Relaxed surfaces of CoIr2Al3 (P4/mmm)

Miller indices refer to the conventional cell with roughly a = 2.9 Å, c = 8.8 Å. A slab's termination, or an adsorbate's site, needn't be the most stable one. Unless it was free, the lattice is the bulk crystal's, which may come from another functional.

A (203) slab (48 Al, 16 Co and 32 Ir atoms), relaxed in r2SCAN:
96
Lattice="2.9538 0 0 0 39.3423 0 0 0 24.9772" pbc="T T F"
Al 1.477 18.909 7.333
Al 1.477 31.889 7.3
Al 1.477 5.724 7.357
Ir 0 17.047 7.946
Co 0 30.144 7.92
Ir 0 3.865 7.995
Co 0 10.663 8.005
Ir 0 23.571 7.957
Ir 0 36.92 8.128
Al 1.477 14.986 8.366
Al 1.477 21.621 8.373
Al 1.477 1.847 8.494
Al 1.477 28.248 8.492
Al 1.477 34.927 8.474
Al 1.477 8.722 8.591
Co 0 19.73 9.103
Ir 0 32.876 9.093
Ir 0 6.705 9.183
Ir 0 13.052 9.154
Ir 0 26.341 9.16
Co 0 39.305 9.234
Al 1.477 24.329 9.768
Al 1.477 30.75 9.784
Al 1.477 4.595 9.897
Al 1.477 11.088 9.904
Al 1.477 17.773 9.859
Al 1.477 37.473 10.031
Ir 0 15.765 10.507
Ir 0 22.234 10.459
Co 0 28.884 10.47
Ir 0 2.56 10.567
Co 0 9.176 10.579
Ir 0 35.451 10.615
Al 1.477 13.73 11.078
Al 1.477 20.224 11.052
Al 1.477 26.963 11.089
Al 1.477 33.44 11.148
Al 1.477 0.541 11.16
Al 1.477 7.306 11.248
Co 0 18.354 11.777
Ir 0 24.946 11.812
Ir 0 31.436 11.783
Ir 0 5.285 11.888
Ir 0 11.74 11.887
Co 0 38.025 11.938
Al 1.477 22.932 12.423
Al 1.477 29.374 12.376
Al 1.477 9.716 12.499
Al 1.477 16.463 12.478
Al 1.477 3.248 12.553
Al 1.477 36.148 12.6
Co 0 27.498 13.038
Ir 0 14.44 13.09
Ir 0 20.895 13.089
Ir 0 1.234 13.164
Co 0 7.826 13.2
Ir 0 34.086 13.192
Al 1.477 18.874 13.729
Al 1.477 25.639 13.816
Al 1.477 32.082 13.828
Al 1.477 5.956 13.925
Al 1.477 12.451 13.9
Al 1.477 38.559 13.887
Co 0 17.004 14.398
Ir 0 23.62 14.409
Ir 0 30.071 14.361
Ir 0 3.946 14.517
Ir 0 10.415 14.47
Co 0 36.638 14.506
Al 1.477 28.05 14.945
Al 1.477 8.407 15.118
Al 1.477 15.092 15.073
Al 1.477 21.585 15.079
Al 1.477 1.851 15.208
Al 1.477 34.772 15.192
Co 0 26.217 15.741
Ir 0 13.128 15.823
Ir 0 19.476 15.794
Ir 0 39.181 15.816
Co 0 6.45 15.874
Ir 0 32.646 15.883
Al 1.477 17.459 16.386
Al 1.477 24.333 16.482
Al 1.477 30.595 16.502
Al 1.477 37.274 16.484
Al 1.477 4.559 16.604
Al 1.477 11.194 16.611
Ir 0 28.602 16.848
Ir 0 2.609 17.019
Ir 0 9.133 17.031
Co 0 15.518 16.972
Ir 0 22.315 16.981
Co 0 35.378 17.055
Al 1.477 7.271 17.643
Al 1.477 20.456 17.62
Al 1.477 33.633 17.675
